Relaxed structures from a DFT study of these cases:
- an inhibitor layer of FC6H4NH2 (bound by FC6H4NH2 → C6H5NF* + H*, opening a bond of the surface) on methylated amorphous SiO2 (a model of SiOCH), with 2.8 Si-CH3 and 1.4 OH per nm²
- a full inhibitor layer of FC6H4NH2 (bound by FC6H4NH2 → C6H5NF* + H*, opening a bond of the surface) on methylated amorphous SiO2 (a model of SiOCH), with 2.8 Si-CH3 and 1.4 OH per nm²

They can include metastable forms and reference structures, such as a clean host or a free molecule. Learned potentials proposed many of the starting structures, and made any amorphous part.

A slab (C28F4H44N4O56Si29), relaxed in r2SCAN+rVV10 with the first 34 atoms held:
165
Lattice="12.0481 0 0 -0.1842 12.0409 0 0 0 30" pbc="T T F"
H 6.495 8.504 6
H 1.397 2.37 6.221
H 5.891 4.253 6.189
H 11.44 11.547 6.236
O 0.269 11.591 6.618
O 0.771 2.226 6.933
O 8.161 3.645 7.092
H 10.633 4.226 7.212
Si 6.606 3.958 7.436
Si 6.571 8.685 7.449
Si 0.771 0.764 7.654
O 7.192 10.182 7.744
H 2.94 4.14 7.884
Si 9.444 3.98 8.027
O 5.941 2.668 8.148
O 7.549 7.546 8.092
O 5.076 8.57 8.086
O 2.237 0.405 8.21
O 6.488 5.182 8.481
O 9.145 0.083 8.704
O 11.695 0.874 8.784
O 9.067 5.368 8.81
O 3.884 10.753 8.875
O 9.703 2.679 8.951
Si 7.654 6.183 8.968
Si 7.948 10.878 9.001
Si 3.326 0.06 9.346
Si 10.2 1.178 9.301
Si 4.285 9.267 9.312
O 8.806 9.659 9.647
O 2.968 8.441 9.835
O 6.863 11.426 10.101
O 5.329 9.28 10.562
O 2.308 11.819 10.685
Si 2.89 4.289 9.333
O 2.798 5.872 9.547
O 4.453 1.163 9.629
Si 5.291 2.53 9.621
O 4.262 3.721 9.984
O 1.619 3.591 10.066
O 7.376 6.469 10.51
Si 2.932 7.038 10.626
O 6.515 2.591 10.66
O 10.219 1.085 10.918
Si 9.226 9.522 11.218
O 11.404 3.37 11.416
O 4.372 6.925 11.381
Si 0.967 3.36 11.534
O 10.73 10.02 11.5
O 1.666 7.028 11.613
O 9.13 7.982 11.727
Si 7.044 11.481 11.729
Si 10.261 2.36 11.934
O 8.845 3.186 11.88
Si 7.831 7.016 11.947
Si 5.151 8.278 11.866
O 1.416 1.896 12.037
Si 7.39 2.446 11.995
Si 2.002 0.382 12.097
O 8.19 10.4 12.091
O 7.763 0.892 12.21
H 10.865 6.962 12.236
O 11.317 6.133 12.444
O 6.586 7.895 12.508
O 1.368 4.575 12.555
H 8.53 4.995 12.644
O 0.699 11.361 12.553
Si 0.873 6.127 12.705
O 5.749 11.234 12.66
Si 11.505 10.409 12.87
O 8.191 5.84 12.975
O 4.193 8.891 12.996
O 3.257 0.402 13.102
O 6.603 3.05 13.243
O 10.565 1.836 13.421
O -0.097 9.02 13.564
H 3.272 0.999 13.855
O 10.543 11.246 13.878
O 1.201 6.802 14.15
H 10.294 5.532 14.215
Si 5.626 11.538 14.288
Si 10.907 0.692 14.516
Si 3.837 9.233 14.532
O 5.53 1.071 14.591
Si 0.9 8.328 14.652
O 2.232 9.237 14.717
H 8.064 11.257 14.719
Si 6.228 2.538 14.757
O 4.34 10.728 14.874
H 4.129 3.816 15.015
H 0.803 11.918 15
N 0.468 0.74 15.086
H 5.595 4.793 15.148
O 10.219 5.076 15.062
H 7.702 6.895 15.144
H 4.963 7.24 15.102
H 7.127 9.815 15.095
C 7.126 10.907 15.147
H 9.006 8.079 15.32
C 5.135 3.843 15.438
N 4.606 8.082 15.528
H 8.309 1.847 15.566
O 9.8 0.971 15.677
O 7.542 2.438 15.699
H 11.674 3.232 15.678
C 8.468 7.27 15.825
C 1.125 1.681 15.879
C 0.569 2.938 16.128
O 0.222 8.349 16.093
H 7.104 11.191 16.203
H 2.793 0.371 16.27
Si 9.584 5.874 16.34
H 9.907 0.562 16.549
C 2.353 1.346 16.463
H 5.053 3.822 16.523
H 8.433 3.881 16.66
H 7.949 7.698 16.689
C 4.665 8.072 16.93
C 1.21 3.831 16.976
H 5.528 6.104 17.037
N 8.779 4.653 17.223
H 0.77 4.799 17.184
H 3.83 10.047 17.195
C 2.99 2.233 17.321
O 10.779 6.496 17.276
Si 11.6 7.876 17.506
C 2.406 3.462 17.564
C 5.179 6.96 17.603
C 4.222 9.164 17.686
H 3.931 1.979 17.793
H 9.453 8.658 18.001
N 10.391 9.028 17.953
H 0.533 10.602 18.005
H 6.994 2.957 18.128
C 10.443 10.388 18.229
C 11.649 11.104 18.243
F 3.038 4.333 18.381
H 1.671 6.992 18.377
C 8.254 4.651 18.514
H 8.315 10.552 18.512
C 9.26 11.086 18.518
C 11.86 0.412 18.575
H 0.743 0.963 18.601
C 9.461 0.399 18.837
C 0.878 7.643 18.754
C 10.676 1.065 18.867
C 7.305 3.681 18.873
C 5.243 6.922 18.987
H 1.347 8.589 19.031
H 8.551 0.937 19.072
C 4.29 9.137 19.074
F 10.703 2.372 19.179
H 9.399 6.32 19.252
C 8.648 5.578 19.488
H 5.631 6.053 19.502
H 0.474 7.194 19.664
C 4.796 8.016 19.704
H 3.949 9.977 19.667
C 6.778 3.628 20.156
H 6.044 2.882 20.434
C 8.121 5.533 20.773
C 7.196 4.557 21.092
F 4.852 7.989 21.05
H 8.428 6.245 21.528
F 6.686 4.51 22.34
